Relaxed structures: Pm-3m BaSnO3(110) on P2/c MgWO4(110)

3 cells of BaSnO3(110) on 2 of MgWO4(110), with [1-11] along [1-10]; the film is strained by +2.5% and −2.8% in the plane and +0.2% along its normal. The learned potential PET-MAD placed the film on the substrate, for up to three pairs of terminations. DFT then relaxed up to 6 Å on each side of the interface, with the rest of the substrate held and the rest of the film rigid, and the same atoms of each slab alone.

The interface (21 Ba, 24 Mg, 159 O, 21 Sn and 24 W atoms), relaxed in r2SCAN+rVV10:
249
Lattice="-0.0356 7.3233 0 -9.8153 0 0 0 0 56" pbc="T T F"
O -6.195 5.766 6.731
O -1.287 5.766 6.731
O -5.675 1.623 6.819
O -0.767 1.623 6.819
Mg -5.922 3.64 7.39
Mg -1.015 3.64 7.39
W -6.194 0.046 7.538
W -1.287 0.046 7.538
O -7.866 0.399 7.929
O -2.958 0.399 7.929
O -9.114 4.314 8.03
O -4.206 4.314 8.03
O -6.899 3.335 9.133
O -1.992 3.335 9.133
O -5.393 7.082 9.101
O -0.485 7.082 9.101
W -8.479 4.274 9.675
W -3.571 4.274 9.675
Mg -8.534 0.541 9.798
Mg -3.627 0.541 9.798
O -7.771 5.898 9.935
O -2.863 5.898 9.935
O -9.391 2.377 9.967
O -4.483 2.377 9.967
O -5.141 4.605 10.717
O -0.233 4.605 10.717
O -6.806 1.111 10.802
O -1.898 1.111 10.802
W -6.03 2.708 11.022
W -1.123 2.708 11.022
Mg -6.077 6.408 10.964
Mg -1.169 6.408 10.964
O -7.58 3.671 11.513
O -2.672 3.671 11.513
O -9.251 0.013 11.686
O -4.343 0.013 11.686
O -5.31 2.607 12.658
O -0.402 2.607 12.658
O -6.983 6.281 12.795
O -2.075 6.281 12.795
W -8.535 7.255 13.306
W -3.627 7.255 13.306
Mg -8.517 3.538 13.351
Mg -3.61 3.538 13.351
O -7.763 1.552 13.528
O -2.856 1.552 13.528
O -9.437 5.346 13.566
O -4.529 5.346 13.566
O -5.144 0.247 14.36
O -0.236 0.247 14.36
O -6.817 4.041 14.397
O -1.909 4.041 14.397
Mg -6.063 2.055 14.574
Mg -1.156 2.055 14.574
W -6.081 5.661 14.619
W -1.173 5.661 14.619
O -7.633 6.636 15.13
O -2.726 6.636 15.13
O -9.271 2.985 15.267
O -4.363 2.985 15.267
O -5.345 5.57 16.253
O -0.437 5.57 16.253
O -6.983 1.92 16.39
O -2.075 1.92 16.39
W -8.535 2.894 16.9
W -3.627 2.894 16.9
Mg -8.553 6.501 16.946
Mg -3.645 6.501 16.946
O -7.799 4.515 17.122
O -2.891 4.515 17.122
O -9.437 0.985 17.16
O -4.529 0.985 17.16
O -5.18 3.209 17.954
O -0.272 3.209 17.954
O -6.853 7.003 17.992
O -1.945 7.003 17.992
W -6.081 1.3 18.214
W -1.173 1.3 18.214
Mg -6.099 5.017 18.168
Mg -1.191 5.017 18.168
O -7.633 2.275 18.724
O -2.726 2.275 18.724
O -9.306 5.948 18.861
O -4.399 5.948 18.861
O -5.345 1.209 19.847
O -0.437 1.209 19.847
O -7.018 4.882 19.984
O -2.111 4.882 19.984
Mg -8.553 2.14 20.54
Mg -3.645 2.14 20.54
W -8.571 5.857 20.494
W -3.663 5.857 20.494
O -7.799 0.154 20.717
O -2.891 0.154 20.717
O -9.472 3.948 20.754
O -4.564 3.948 20.754
O -5.215 6.172 21.548
O -0.308 6.172 21.548
O -6.853 2.642 21.586
O -1.945 2.642 21.586
Mg -6.099 0.657 21.762
Mg -1.191 0.657 21.762
W -6.117 4.263 21.808
W -1.209 4.263 21.808
O -7.669 5.237 22.319
O -2.761 5.237 22.319
O -9.306 1.587 22.456
O -4.399 1.587 22.456
O -5.357 4.164 23.422
O -0.509 4.178 23.457
O -7.051 0.523 23.553
O -2.12 0.509 23.575
W -8.625 1.473 24.111
W -3.627 1.477 24.063
Mg -8.643 5.093 24.118
Mg -3.616 5.081 24.155
O -7.897 3.103 24.337
O -4.568 6.884 24.347
O -2.897 3.087 24.4
O -9.487 6.912 24.415
O -5.228 1.776 25.074
O -6.951 5.601 25.058
O -0.332 1.818 25.193
Mg -6.187 3.637 25.258
O -1.957 5.58 25.285
W -6.165 7.185 25.296
Mg -1.252 3.645 25.544
W -1.198 7.209 25.548
O -7.61 0.892 25.895
O -2.76 0.836 25.951
O -4.515 4.582 25.979
O -9.329 4.476 26.283
O -5.64 7.035 27.031
O -0.547 7.112 27.131
O -6.71 4.01 27.279
Mg -3.795 0.367 27.541
O -2.358 3.736 27.53
W -4.124 3.788 27.542
O -4.588 2.123 27.592
W -8.434 4.147 27.791
Mg -7.451 0.669 27.883
O -8.66 2.377 27.981
O -8.003 6.052 28.708
O -3.176 6.883 29.137
O -4.654 4.357 29.202
O -9.722 4.233 29.272
O -6.508 1.444 29.454
Sn -5.619 2.888 30.548
Ba -2.271 4.357 30.525
Ba -5.601 6.556 30.467
Ba -8.848 1.891 30.642
O -3.786 1.976 30.604
O -7.234 4.148 30.577
Sn -8.85 5.522 30.556
Sn -2.351 0.535 30.651
O -0.621 6.845 30.658
O -1.459 1.883 31.917
O -7.968 6.726 31.929
O -4.78 4.245 31.997
O -9.666 4.315 32.074
O -3.142 6.661 32.065
O -6.328 1.848 32.174
Sn -7.186 0.568 33.49
O -8.864 1.777 33.481
Ba -3.946 1.825 33.496
Sn -0.671 3.034 33.487
Ba -7.201 4.222 33.467
O -2.315 4.236 33.488
Sn -3.977 5.434 33.485
O -5.603 6.658 33.502
Ba -0.678 6.67 33.516
O -6.392 1.79 34.945
O -1.484 1.79 34.945
O -9.675 4.231 34.945
O -4.768 4.231 34.945
O -8.051 6.673 34.945
O -3.144 6.673 34.945
Sn -2.296 0.57 36.407
Ba -8.846 1.79 36.407
O -3.938 1.79 36.407
Sn -5.58 3.011 36.407
O -7.222 4.231 36.407
Ba -2.314 4.231 36.407
Sn -8.863 5.452 36.407
Ba -5.598 6.673 36.407
O -0.69 6.673 36.407
O -6.392 1.79 37.868
O -1.484 1.79 37.868
O -9.675 4.231 37.868
O -4.768 4.231 37.868
O -8.051 6.673 37.868
O -3.144 6.673 37.868
Sn -7.204 0.57 39.329
O -8.846 1.79 39.329
Ba -3.938 1.79 39.329
Sn -0.672 3.011 39.329
Ba -7.222 4.231 39.329
O -2.314 4.231 39.329
Sn -3.956 5.452 39.329
O -5.598 6.673 39.329
Ba -0.69 6.673 39.329
O -6.392 1.79 40.79
O -1.484 1.79 40.79
O -9.675 4.231 40.79
O -4.768 4.231 40.79
O -8.051 6.673 40.79
O -3.144 6.673 40.79
Sn -2.296 0.57 42.252
Ba -8.846 1.79 42.252
O -3.938 1.79 42.252
Sn -5.58 3.011 42.252
O -7.222 4.231 42.252
Ba -2.314 4.231 42.252
Sn -8.863 5.452 42.252
Ba -5.598 6.673 42.252
O -0.69 6.673 42.252
O -6.392 1.79 43.713
O -1.484 1.79 43.713
O -9.675 4.231 43.713
O -4.768 4.231 43.713
O -8.051 6.673 43.713
O -3.144 6.673 43.713
Ba -3.916 1.81 45.14
Ba -7.2 4.252 45.14
Ba -0.668 6.693 45.14
Sn -7.205 0.576 45.181
O -8.856 1.781 45.186
Sn -0.673 3.017 45.181
O -2.325 4.222 45.186
Sn -3.957 5.458 45.181
O -5.608 6.663 45.186
O -6.322 1.891 46.468
O -9.606 4.332 46.468
O -3.074 6.773 46.468
O -1.419 1.894 46.79
O -4.703 4.335 46.79
O -7.987 6.776 46.79
Sn -2.339 0.523 48.026
Sn -5.622 2.964 48.026
Sn -8.906 5.405 48.026
O -3.759 2.052 48.148
O -7.043 4.493 48.148
O -0.511 6.934 48.148
Ba -8.818 1.951 48.263
Ba -2.286 4.392 48.263
Ba -5.57 6.833 48.263
O -6.481 1.738 49.275
O -9.765 4.179 49.275
O -3.233 6.62 49.275

The strained slab of Pm-3m BaSnO3(110) alone (21 Ba, 63 O and 21 Sn atoms), relaxed in r2SCAN+rVV10:
105
Lattice="-0.0356 7.3233 0 -9.8153 0 0 0 0 33.6" pbc="T T F"
O -6.484 1.73 6.856
O -9.768 4.171 6.857
O -3.236 6.611 6.857
Ba -8.829 1.923 7.849
Ba -2.297 4.363 7.849
Ba -5.581 6.805 7.846
O -3.779 2.016 8
O -7.062 4.458 8
O -0.53 6.9 8
Sn -2.346 0.502 8.107
Sn -5.63 2.944 8.107
Sn -8.913 5.385 8.107
O -1.428 1.866 9.348
O -4.711 4.306 9.348
O -7.995 6.748 9.348
O -6.332 1.871 9.663
O -9.615 4.312 9.664
O -3.084 6.753 9.664
Sn -7.211 0.558 10.943
Sn -0.68 2.999 10.943
Sn -3.963 5.44 10.943
O -8.862 1.766 10.952
Ba -3.924 1.797 10.983
Ba -7.207 4.238 10.984
O -2.33 4.208 10.953
O -5.614 6.649 10.953
Ba -0.676 6.679 10.984
O -6.396 1.777 12.415
O -1.488 1.777 12.415
O -9.68 4.218 12.415
O -4.772 4.218 12.415
O -8.056 6.659 12.415
O -3.148 6.659 12.415
Sn -2.3 0.556 13.877
Ba -8.85 1.777 13.877
O -3.942 1.777 13.877
Sn -5.584 2.997 13.877
O -7.226 4.218 13.877
Ba -2.318 4.218 13.877
Sn -8.868 5.438 13.877
Ba -5.602 6.659 13.877
O -0.694 6.659 13.877
O -6.396 1.777 15.338
O -1.488 1.777 15.338
O -9.68 4.218 15.338
O -4.772 4.218 15.338
O -8.056 6.659 15.338
O -3.148 6.659 15.338
Sn -7.208 0.556 16.799
O -8.85 1.777 16.799
Ba -3.942 1.777 16.799
Sn -0.676 2.997 16.799
Ba -7.226 4.218 16.799
O -2.318 4.218 16.799
Sn -3.96 5.438 16.799
O -5.602 6.659 16.799
Ba -0.694 6.659 16.799
O -6.396 1.777 18.261
O -1.488 1.777 18.261
O -9.68 4.218 18.261
O -4.772 4.218 18.261
O -8.056 6.659 18.261
O -3.148 6.659 18.261
Sn -2.3 0.556 19.722
Ba -8.85 1.777 19.722
O -3.942 1.777 19.722
Sn -5.584 2.997 19.722
O -7.226 4.218 19.722
Ba -2.318 4.218 19.722
Sn -8.868 5.438 19.722
Ba -5.602 6.659 19.722
O -0.694 6.659 19.722
O -6.396 1.777 21.183
O -1.488 1.777 21.183
O -9.68 4.218 21.183
O -4.772 4.218 21.183
O -8.056 6.659 21.183
O -3.148 6.659 21.183
Ba -3.921 1.797 22.61
Ba -7.204 4.238 22.61
Ba -0.673 6.679 22.61
Sn -7.209 0.562 22.651
O -8.861 1.767 22.656
Sn -0.678 3.003 22.651
O -2.329 4.208 22.656
Sn -3.961 5.444 22.651
O -5.613 6.65 22.656
O -6.327 1.878 23.938
O -9.61 4.319 23.938
O -3.079 6.76 23.938
O -1.424 1.881 24.261
O -4.707 4.322 24.261
O -7.991 6.763 24.261
Sn -2.343 0.51 25.496
Sn -5.627 2.951 25.496
Sn -8.911 5.392 25.496
O -3.764 2.039 25.619
O -7.047 4.48 25.619
O -0.515 6.921 25.619
Ba -8.822 1.938 25.733
Ba -2.291 4.379 25.733
Ba -5.574 6.82 25.733
O -6.486 1.725 26.745
O -9.769 4.166 26.745
O -3.238 6.607 26.745

The interface (21 Ba, 24 Mg, 159 O, 21 Sn and 24 W atoms), relaxed in r2SCAN+rVV10:
249
Lattice="-0.0356 7.3233 0 -9.8153 0 0 0 0 57.6" pbc="T T F"
O -9.12 4.562 7.262
O -4.212 4.562 7.262
O -6.928 3.343 8.5
O -2.021 3.343 8.5
W -8.438 4.323 8.795
W -3.53 4.323 8.795
O -9.291 2.422 9.203
O -4.383 2.422 9.203
O -7.752 6.041 9.151
O -2.844 6.041 9.151
Mg -8.338 0.68 9.361
Mg -3.431 0.68 9.361
O -6.551 1.077 10.015
O -1.643 1.077 10.015
O -5.103 4.629 9.979
O -0.196 4.629 9.979
W -5.972 2.811 10.297
W -1.065 2.811 10.297
Mg -6.131 6.301 10.389
Mg -1.224 6.301 10.389
O -7.484 3.688 10.902
O -2.576 3.688 10.902
O -9.265 7.303 11.015
O -4.357 7.303 11.015
O -5.254 2.617 11.944
O -0.347 2.617 11.944
O -6.997 6.275 12.163
O -2.089 6.275 12.163
Mg -8.494 3.545 12.644
Mg -3.587 3.545 12.644
W -8.544 7.258 12.666
W -3.636 7.258 12.666
O -7.75 1.538 12.852
O -2.843 1.538 12.852
O -9.45 5.347 12.908
O -4.543 5.347 12.908
O -5.144 0.247 13.703
O -0.236 0.247 13.703
O -6.817 4.041 13.741
O -1.909 4.041 13.741
Mg -6.063 2.055 13.917
Mg -1.156 2.055 13.917
W -6.081 5.661 13.963
W -1.173 5.661 13.963
O -7.633 6.636 14.473
O -2.726 6.636 14.473
O -9.271 2.985 14.61
O -4.363 2.985 14.61
O -5.345 5.57 15.596
O -0.437 5.57 15.596
O -6.983 1.92 15.733
O -2.075 1.92 15.733
W -8.535 2.894 16.243
W -3.627 2.894 16.243
Mg -8.553 6.501 16.289
Mg -3.645 6.501 16.289
O -9.437 0.985 16.503
O -4.529 0.985 16.503
O -7.799 4.515 16.466
O -2.891 4.515 16.466
O -5.18 3.209 17.297
O -0.272 3.209 17.297
O -6.853 7.003 17.335
O -1.945 7.003 17.335
Mg -6.099 5.017 17.512
Mg -1.191 5.017 17.512
W -6.081 1.3 17.557
W -1.173 1.3 17.557
O -7.633 2.275 18.068
O -2.726 2.275 18.068
O -9.306 5.948 18.205
O -4.399 5.948 18.205
O -5.345 1.209 19.19
O -0.437 1.209 19.19
O -7.018 4.882 19.327
O -2.111 4.882 19.327
W -8.571 5.857 19.838
W -3.663 5.857 19.838
Mg -8.553 2.14 19.883
Mg -3.645 2.14 19.883
O -7.799 0.154 20.06
O -2.891 0.154 20.06
O -9.472 3.948 20.097
O -4.564 3.948 20.097
O -6.853 2.642 20.929
O -1.945 2.642 20.929
O -5.215 6.172 20.892
O -0.308 6.172 20.892
Mg -6.099 0.657 21.106
Mg -1.191 0.657 21.106
W -6.117 4.263 21.151
W -1.209 4.263 21.151
O -7.669 5.237 21.662
O -2.761 5.237 21.662
O -9.306 1.587 21.799
O -4.399 1.587 21.799
O -5.381 4.172 22.785
O -0.473 4.172 22.785
O -7.018 0.521 22.922
O -2.111 0.521 22.922
W -8.571 1.496 23.432
W -3.663 1.496 23.432
Mg -8.588 5.102 23.478
Mg -3.681 5.102 23.478
O -7.835 3.117 23.654
O -2.927 3.117 23.654
O -9.508 6.91 23.692
O -4.6 6.91 23.692
O -5.198 1.805 24.508
O -0.291 1.803 24.512
O -6.896 5.619 24.533
O -1.994 5.613 24.54
Mg -6.143 3.615 24.711
Mg -1.237 3.615 24.735
W -6.138 7.217 24.762
W -1.232 7.213 24.759
O -7.655 0.882 25.223
O -2.746 0.886 25.226
O -9.363 4.553 25.429
O -4.478 4.567 25.454
O -5.463 7.145 26.424
O -0.571 7.138 26.426
O -7.087 3.521 26.474
O -2.214 3.53 26.524
Mg -8.605 0.794 26.926
Mg -3.668 0.798 26.947
W -8.637 4.412 27.067
W -3.763 4.419 27.088
O -9.523 2.531 27.325
O -4.604 2.544 27.325
O -8.057 6.112 27.349
O -3.16 6.114 27.352
O -6.969 1.249 28.028
O -2.061 1.271 28.077
O -0.413 4.722 28.12
O -5.295 4.744 28.236
W -6.192 2.817 28.411
W -1.279 2.863 28.424
Mg -1.523 6.44 28.419
Mg -6.426 6.553 28.413
O -7.651 3.801 28.806
O -2.764 3.846 28.921
O -5.457 2.446 30.017
O -0.582 2.466 30.018
O -1.93 6.88 30.233
O -6.812 7.037 30.227
O -8.734 5.005 30.645
Sn -6.189 0.987 31.624
Ba -2.912 2.201 31.646
Ba -6.341 4.77 31.591
Ba -9.402 7.197 31.554
O -7.832 2.227 31.67
Sn -9.451 3.578 31.717
Sn -2.829 5.98 31.74
O -4.452 7.218 31.677
O -1.495 4.477 31.885
O -0.459 2.196 33.012
O -5.331 2.253 33.019
O -3.902 4.737 32.972
O -6.984 7.095 33.113
O -2.074 7.154 33.175
O -8.677 4.612 33.325
O -2.892 2.307 34.513
Sn -4.552 3.501 34.536
Sn -1.231 1.069 34.573
Ba -7.799 2.272 34.555
O -6.178 4.698 34.598
Ba -1.266 4.72 34.618
Sn -7.824 5.938 34.593
O -9.444 7.187 34.586
Ba -4.569 7.156 34.573
O -5.347 2.283 36.029
O -0.44 2.283 36.029
O -8.631 4.724 36.029
O -3.723 4.724 36.029
O -7.007 7.165 36.029
O -2.099 7.165 36.029
Sn -6.159 1.062 37.49
O -7.801 2.283 37.49
Ba -2.893 2.283 37.49
Sn -9.443 3.504 37.49
Ba -6.177 4.724 37.49
O -1.269 4.724 37.49
Sn -2.911 5.945 37.49
Ba -9.461 7.165 37.49
O -4.553 7.165 37.49
O -5.347 2.283 38.952
O -0.44 2.283 38.952
O -8.631 4.724 38.952
O -3.723 4.724 38.952
O -7.007 7.165 38.952
O -2.099 7.165 38.952
Sn -1.252 1.062 40.413
Ba -7.801 2.283 40.413
O -2.893 2.283 40.413
Sn -4.535 3.504 40.413
O -6.177 4.724 40.413
Ba -1.269 4.724 40.413
Sn -7.819 5.945 40.413
O -9.461 7.165 40.413
Ba -4.553 7.165 40.413
O -5.347 2.283 41.874
O -0.44 2.283 41.874
O -8.631 4.724 41.874
O -3.723 4.724 41.874
O -7.007 7.165 41.874
O -2.099 7.165 41.874
Sn -6.159 1.062 43.335
O -7.801 2.283 43.335
Ba -2.893 2.283 43.335
Sn -9.443 3.504 43.335
Ba -6.177 4.724 43.335
O -1.269 4.724 43.335
Sn -2.911 5.945 43.335
Ba -9.461 7.165 43.335
O -4.553 7.165 43.335
O -5.347 2.283 44.797
O -0.44 2.283 44.797
O -8.631 4.724 44.797
O -3.723 4.724 44.797
O -7.007 7.165 44.797
O -2.099 7.165 44.797
Ba -7.823 2.263 46.223
Ba -1.291 4.704 46.223
Ba -4.575 7.145 46.223
Sn -1.25 1.057 46.265
O -2.883 2.292 46.27
Sn -4.534 3.498 46.265
O -6.166 4.734 46.27
Sn -7.818 5.939 46.265
O -9.45 7.175 46.27
O -5.417 2.182 47.552
O -8.7 4.623 47.552
O -2.169 7.064 47.552
O -0.504 2.179 47.874
O -3.788 4.62 47.874
O -7.071 7.061 47.874
Sn -6.116 1.109 49.109
Sn -9.4 3.55 49.109
Sn -2.868 5.991 49.109
O -7.98 2.021 49.232
O -1.448 4.462 49.232
O -4.732 6.903 49.232
Ba -2.921 2.122 49.347
Ba -6.205 4.563 49.347
Ba -9.488 7.004 49.347
O -5.258 2.335 50.359
O -8.541 4.776 50.359
O -2.01 7.217 50.359
